Relaxed structures: Pm-3m SrTiO3(110) on P21/m TiS3(001)

3 cells of SrTiO3(110) on 4 of TiS3(001), with [1-11] along [010]; the film is strained by +4.4% and +0.7% in the plane and −1.4% along its normal. The learned potential PET-MAD placed the film on the substrate, for up to three pairs of terminations. DFT then relaxed up to 6 Å on each side of the interface, with the rest of the substrate held and the rest of the film rigid, and the same atoms of each slab alone.

The interface (63 O, 72 S, 21 Sr and 45 Ti atoms), relaxed in r2SCAN+rVV10:
201
Lattice="6.8057 0 0 0 9.9758 0 0 0 57.6" pbc="T T F"
S 0.845 1.92 6.816
S 4.248 1.92 6.816
S 0.856 4.876 6.812
S 4.258 4.876 6.812
S 0.845 6.908 6.816
S 4.248 6.908 6.816
S 0.856 9.864 6.812
S 4.258 9.864 6.812
Ti 2.552 0.905 8.312
Ti 5.955 0.905 8.312
Ti 2.552 5.892 8.312
Ti 5.955 5.892 8.312
S 2.553 3.399 9.212
S 5.955 3.399 9.212
S 2.553 8.387 9.212
S 5.955 8.387 9.212
S 0.852 0.9 10.075
S 4.254 0.9 10.075
S 0.852 5.888 10.075
S 4.254 5.888 10.075
Ti 0.851 3.394 10.971
Ti 4.253 3.394 10.971
Ti 0.851 8.382 10.971
Ti 4.253 8.382 10.971
S 2.552 2.369 12.46
S 5.955 2.369 12.46
S 2.552 4.398 12.487
S 5.955 4.398 12.487
S 2.552 7.357 12.46
S 5.955 7.357 12.46
S 2.552 9.386 12.487
S 5.955 9.386 12.487
S 0.851 1.03 15.522
S 4.253 1.03 15.522
S 0.851 3.06 15.549
S 4.253 3.06 15.549
S 0.851 6.018 15.522
S 4.253 6.018 15.522
S 0.851 8.047 15.549
S 4.253 8.047 15.549
Ti 2.552 2.034 17.038
Ti 5.955 2.034 17.038
Ti 2.552 7.022 17.038
Ti 5.955 7.022 17.038
S 2.552 4.532 17.935
S 5.955 4.532 17.935
S 2.552 9.519 17.935
S 5.955 9.519 17.935
S 0.851 2.034 18.811
S 4.253 2.034 18.811
S 0.851 7.022 18.811
S 4.253 7.022 18.811
Ti 0.851 4.531 19.708
Ti 4.253 4.531 19.708
Ti 0.851 9.519 19.708
Ti 4.253 9.519 19.708
S 2.552 0.547 21.224
S 5.955 0.547 21.224
S 2.552 3.506 21.197
S 5.955 3.506 21.197
S 2.552 5.535 21.224
S 5.955 5.535 21.224
S 2.552 8.494 21.197
S 5.955 8.494 21.197
S 0.851 2.167 24.258
S 4.253 2.167 24.258
S 0.851 4.196 24.286
S 4.253 4.196 24.286
S 0.851 7.155 24.258
S 4.253 7.155 24.258
S 0.851 9.184 24.286
S 4.253 9.184 24.286
Ti 2.552 3.171 25.775
Ti 5.955 3.171 25.775
Ti 2.552 8.159 25.775
Ti 5.955 8.159 25.775
S 5.96 5.644 26.645
S 2.552 0.686 26.679
S 5.951 0.673 26.689
S 2.551 5.687 26.657
S 0.846 3.168 27.546
S 4.257 3.164 27.546
S 0.854 8.16 27.542
S 4.248 8.163 27.544
Ti 0.846 5.66 28.426
Ti 4.267 5.671 28.411
Ti 0.852 0.686 28.455
Ti 4.241 0.671 28.463
S 2.598 4.581 29.808
S 5.932 6.749 29.768
S 2.538 9.585 29.89
S 2.546 1.64 30.005
S 5.944 1.735 29.954
S 5.98 4.732 30.017
S 5.968 9.667 30.017
S 2.519 6.606 30.071
O 3.924 0.298 32.504
O 1.596 3.617 32.467
O 6.179 6.933 32.519
Sr 3.731 2.708 33.444
Sr 1.494 6.042 33.444
Sr 6.033 9.361 33.436
O 1.365 0.903 33.47
Ti 0.446 2.876 33.548
O 5.881 4.239 33.519
O 3.64 7.576 33.516
Ti 4.998 6.195 33.584
Ti 2.744 9.523 33.553
O 5.784 1.65 34.618
O 3.509 4.984 34.61
O 1.248 8.303 34.626
O 3.522 0.064 35.094
O 1.272 3.373 35.072
O 5.796 6.698 35.11
Ti 4.868 1.155 36.176
O 3.747 2.656 36.185
Ti 2.601 4.479 36.177
O 1.474 5.972 36.189
Ti 0.334 7.806 36.181
O 6.01 9.301 36.189
Sr 1.473 1.102 36.255
Sr 6.022 4.418 36.264
Sr 3.746 7.761 36.263
O 6.068 1.914 37.469
O 3.801 5.238 37.465
O 1.531 8.564 37.471
O 3.812 0.232 37.643
O 1.541 3.555 37.635
O 6.083 6.883 37.65
O 1.505 1.073 38.92
Ti 0.371 2.735 38.92
Sr 3.774 2.735 38.92
O 6.042 4.398 38.92
Sr 1.505 6.06 38.92
Ti 4.908 6.06 38.92
O 3.774 7.723 38.92
Ti 2.64 9.386 38.92
Sr 6.042 9.386 38.92
O 3.774 0.241 40.281
O 6.042 1.904 40.281
O 1.505 3.566 40.281
O 3.774 5.229 40.281
O 6.042 6.892 40.281
O 1.505 8.554 40.281
Sr 1.505 1.073 41.641
Ti 4.908 1.073 41.641
O 3.774 2.735 41.641
Ti 2.64 4.398 41.641
Sr 6.042 4.398 41.641
O 1.505 6.06 41.641
Ti 0.371 7.723 41.641
Sr 3.774 7.723 41.641
O 6.042 9.386 41.641
O 3.774 0.241 43.002
O 6.042 1.904 43.002
O 1.505 3.566 43.002
O 3.774 5.229 43.002
O 6.042 6.892 43.002
O 1.505 8.554 43.002
O 1.505 1.073 44.363
Ti 0.371 2.735 44.363
Sr 3.774 2.735 44.363
O 6.042 4.398 44.363
Sr 1.505 6.06 44.363
Ti 4.908 6.06 44.363
O 3.774 7.723 44.363
Ti 2.64 9.386 44.363
Sr 6.042 9.386 44.363
O 3.774 0.241 45.724
O 6.042 1.904 45.724
O 1.505 3.566 45.724
O 3.774 5.229 45.724
O 6.042 6.892 45.724
O 1.505 8.554 45.724
Sr 1.497 1.139 47.048
Sr 6.034 4.464 47.048
Sr 3.766 7.789 47.048
Ti 4.893 1.182 47.097
O 3.775 2.692 47.085
Ti 2.624 4.507 47.097
O 1.506 6.018 47.085
Ti 0.356 7.833 47.097
O 6.043 9.343 47.085
O 3.592 0.114 48.257
O 1.324 3.439 48.257
O 5.861 6.764 48.257
O 5.842 1.713 48.619
O 3.574 5.038 48.619
O 1.305 8.363 48.619
O 1.386 0.949 49.845
Sr 3.788 2.767 49.804
Ti 0.521 2.935 49.787
O 5.923 4.274 49.845
Sr 1.52 6.092 49.804
Ti 5.058 6.261 49.787
O 3.655 7.599 49.845
Sr 6.057 9.417 49.804
Ti 2.79 9.586 49.787
O 3.955 0.348 50.848
O 1.686 3.674 50.848
O 6.223 6.999 50.848

The strained slab of Pm-3m SrTiO3(110) alone (63 O, 21 Sr and 21 Ti atoms), relaxed in r2SCAN+rVV10:
105
Lattice="6.8057 0 0 0 9.9758 0 0 0 32" pbc="T T F"
O 3.881 0.266 6.814
O 1.613 3.591 6.814
O 6.15 6.916 6.813
O 1.342 0.892 7.842
Sr 3.722 2.683 7.818
O 5.879 4.218 7.842
Sr 1.454 6.009 7.818
O 3.61 7.543 7.842
Sr 5.991 9.334 7.818
Ti 0.456 2.857 7.888
Ti 4.994 6.182 7.888
Ti 2.725 9.508 7.888
O 5.77 1.637 8.971
O 3.502 4.962 8.971
O 1.233 8.288 8.971
O 3.528 0.041 9.421
O 1.259 3.366 9.421
O 5.796 6.691 9.421
Ti 4.86 1.133 10.527
O 3.729 2.632 10.537
Ti 2.591 4.458 10.527
O 1.46 5.957 10.537
Ti 0.323 7.784 10.527
O 5.997 9.282 10.537
Sr 1.466 1.082 10.599
Sr 6.003 4.407 10.599
Sr 3.735 7.732 10.599
O 6.054 1.892 11.819
O 3.785 5.217 11.819
O 1.517 8.542 11.819
O 3.794 0.208 11.984
O 1.526 3.533 11.984
O 6.063 6.859 11.984
O 1.493 1.052 13.266
Ti 0.358 2.715 13.266
Sr 3.761 2.715 13.266
O 6.03 4.377 13.266
Sr 1.493 6.04 13.266
Ti 4.896 6.04 13.266
O 3.761 7.702 13.266
Ti 2.627 9.365 13.266
Sr 6.03 9.365 13.266
O 3.761 0.22 14.627
O 6.03 1.883 14.627
O 1.493 3.546 14.627
O 3.761 5.208 14.627
O 6.03 6.871 14.627
O 1.493 8.534 14.627
Sr 1.493 1.052 15.988
Ti 4.896 1.052 15.988
O 3.761 2.715 15.988
Ti 2.627 4.377 15.988
Sr 6.03 4.377 15.988
O 1.493 6.04 15.988
Ti 0.358 7.702 15.988
Sr 3.761 7.702 15.988
O 6.03 9.365 15.988
O 3.761 0.22 17.348
O 6.03 1.883 17.348
O 1.493 3.546 17.348
O 3.761 5.208 17.348
O 6.03 6.871 17.348
O 1.493 8.534 17.348
O 1.493 1.052 18.709
Ti 0.358 2.715 18.709
Sr 3.761 2.715 18.709
O 6.03 4.377 18.709
Sr 1.493 6.04 18.709
Ti 4.896 6.04 18.709
O 3.761 7.702 18.709
Ti 2.627 9.365 18.709
Sr 6.03 9.365 18.709
O 3.761 0.22 20.07
O 6.03 1.883 20.07
O 1.493 3.546 20.07
O 3.761 5.208 20.07
O 6.03 6.871 20.07
O 1.493 8.534 20.07
Sr 1.485 1.118 21.394
Ti 4.88 1.161 21.443
O 3.762 2.672 21.431
Sr 6.022 4.443 21.394
Ti 2.612 4.487 21.443
O 1.493 5.997 21.431
Ti 0.343 7.812 21.443
Sr 3.753 7.769 21.394
O 6.03 9.322 21.431
O 3.58 0.093 22.604
O 1.311 3.418 22.604
O 5.848 6.743 22.604
O 5.83 1.692 22.965
O 3.561 5.017 22.965
O 1.293 8.343 22.965
Ti 0.508 2.915 24.133
Ti 5.045 6.24 24.133
Ti 2.777 9.565 24.133
O 1.373 0.928 24.192
Sr 3.776 2.746 24.15
O 5.911 4.253 24.192
Sr 1.507 6.071 24.15
O 3.642 7.579 24.192
Sr 6.044 9.396 24.15
O 3.942 0.328 25.194
O 1.673 3.653 25.194
O 6.21 6.978 25.194
